Relaxed surfaces of VO2F (Cc)

Miller indices refer to the conventional cell with roughly a = 9.0 Å, b = 5.0 Å, c = 5.2 Å, beta = 122.6°. A slab's termination, or an adsorbate's site, needn't be the most stable one. Unless it was free, the lattice is the bulk crystal's, which may come from another functional.

A (110) slab (6 F, 12 O and 6 V atoms), relaxed in r2SCAN with the first 8 atoms held:
24
Lattice="5.1607 0 0 -2.7463 4.526 0 0 0 27.4006" pbc="T T F"
O -0.04 3.097 11.442
F 3.75 0.926 12.098
V 0 2.106 12.693
O 1.537 2.642 13.511
O -1.044 2.849 13.825
O 0.126 0.404 14.219
V 2.581 3.39 14.639
F 1.17 3.475 15.958
F 2.22 3.18 7.343
O 0.014 1.322 7.427
V 0.056 0.046 8.333
O 1.577 0.006 9.229
O 4.073 0.277 9.635
O 2.474 2.308 10.14
V 2.589 0.77 10.426
F 1.147 0.753 11.828
O 2.762 1.327 15.711
F -1.397 3.737 16.337
V 2.805 0.272 16.889
O 4.351 0.701 17.75
O 1.843 1.115 18.138
O 0.067 3.16 18.444
V 0.279 1.588 18.711
F 0.073 1.237 20.389

A (010) slab (10 F, 20 O and 10 V atoms), relaxed in r2SCAN:
40
Lattice="5.1607 0 0 -0.3319 7.5537 0 0 0 27.8631" pbc="T T F"
O 4.522 7.231 6.789
V 4.838 6.897 8.285
F 4.817 5.172 8.543
O 1.54 0.045 8.724
F 2.097 3.099 8.835
O 4.037 0.205 9.33
O 2.295 5.457 9.896
V 2.537 0.055 10.204
V 2.351 3.914 10.336
O 2.338 1.505 10.814
O 3.873 3.73 11.157
F 0.576 6.901 11.231
O 1.202 3.806 11.632
F 3.211 6.916 11.766
O 4.98 1.546 12.317
V 4.892 3.764 12.608
V 5.085 0.021 12.778
O 4.778 5.267 13.108
F 3.381 3.138 13.711
O 1.112 7.545 13.681
F 0.8 3.138 14.152
O 3.693 7.545 14.182
O 2.197 5.267 14.755
V 2.505 0.021 15.085
V 2.312 3.764 15.255
O 2.4 1.546 15.546
F 0.631 6.916 16.097
O 3.783 3.806 16.232
F 3.156 6.901 16.632
O 1.292 3.73 16.706
O 4.918 1.505 17.049
V 4.932 3.914 17.527
V 5.117 0.055 17.659
O 4.875 5.457 17.967
O 1.457 0.205 18.533
F 4.677 3.099 19.028
O 4.12 0.045 19.139
F 2.237 5.172 19.32
V 2.258 6.897 19.578
O 1.941 7.231 21.074

A (110) slab (6 F, 12 O and 6 V atoms), relaxed in r2SCAN with the first 11 atoms held:
24
Lattice="5.1607 0 0 -2.7463 4.526 0 0 0 27.7026" pbc="T T F"
O -0.04 3.097 11.442
F 1.17 0.726 11.796
F 3.75 0.926 12.098
V 0 2.106 12.693
O 1.537 2.642 13.511
O -1.044 2.849 13.825
O 0.126 0.404 14.219
V 2.581 3.39 14.639
O 2.706 1.319 15.605
F 1.17 3.475 15.958
F -1.411 3.674 16.26
O -0.03 1.302 7.407
F 2.21 3.156 7.359
V 0.052 0.037 8.327
O 1.593 0.032 9.191
O 4.088 0.263 9.644
O 2.504 2.314 10.137
V 2.592 0.772 10.413
V 2.77 0.285 16.803
O 4.285 0.792 17.659
O 1.777 1.115 18.03
O 0.067 3.207 18.417
V 0.239 1.623 18.64
F 0.039 1.228 20.309

A (100) slab (6 F, 12 O and 6 V atoms), relaxed in r2SCAN with the first 8 atoms held:
24
Lattice="4.988 0 0 0 5.1607 0 0 0 24.2868" pbc="T T F"
O 0.83 2.455 11.057
O 4.158 5.035 11.057
O 2.306 0.878 12.577
V 1.328 2.414 12.573
O 2.682 3.458 12.577
V 3.66 4.994 12.573
F 4.807 1.245 13.23
F 0.181 3.825 13.23
O 1.693 2.505 7.058
O 3.295 5.086 7.058
V 1.215 2.484 8.539
V 3.773 5.064 8.539
O 0.053 1.143 8.626
O 4.935 3.723 8.626
F 2.551 1.252 9.285
F 2.437 3.832 9.285
O 1.54 2.303 15.016
O 3.448 4.883 15.016
V 1.182 2.301 16.547
V 3.806 4.881 16.547
O 0.002 1.008 16.8
O 4.986 3.588 16.8
F 2.496 1.014 17.273
F 2.492 3.594 17.273

A (310) slab (10 F, 20 O and 10 V atoms), relaxed in r2SCAN with the first 16 atoms held:
40
Lattice="5.1607 0 0 -2.7463 8.3812 0 0 0 27.446" pbc="T T F"
O 1.537 4.283 11.549
O -1.044 4.619 11.719
O -0.04 8.104 11.775
V 2.581 5.493 12.157
O 0.126 2.693 13.275
F 1.17 6.222 13.26
F -1.411 6.545 13.423
V 0 7.865 13.354
O 4.283 0.355 13.797
O 1.703 0.691 13.967
O 2.706 4.175 14.023
V 0.166 1.565 14.404
F 3.916 2.293 15.507
O 0.126 7.145 15.523
V 2.747 3.936 15.601
F 1.336 2.616 15.671
O -2.617 8.274 6.902
F 2.196 6.038 8.339
V 2.509 7.74 8.381
O 2.459 2.266 8.588
O -1.151 8.202 9.165
O 4.074 0.298 9.26
O -0.04 3.833 9.432
V 2.599 1.189 9.703
F 1.131 1.826 10.847
V 0.015 3.474 10.946
F 3.722 2.16 11.01
O 2.521 6.641 11.082
O -0.913 4.798 16.165
O 1.658 5.123 16.294
O 0.301 0.261 16.41
V 0.184 6.027 16.636
O 2.83 3.061 17.852
F -1.254 6.675 17.881
V -2.412 8.234 17.923
F 1.314 6.938 18.042
O 1.726 0.692 18.68
O 4.394 0.992 18.762
V 2.931 1.901 18.946
F 2.807 2.572 20.541
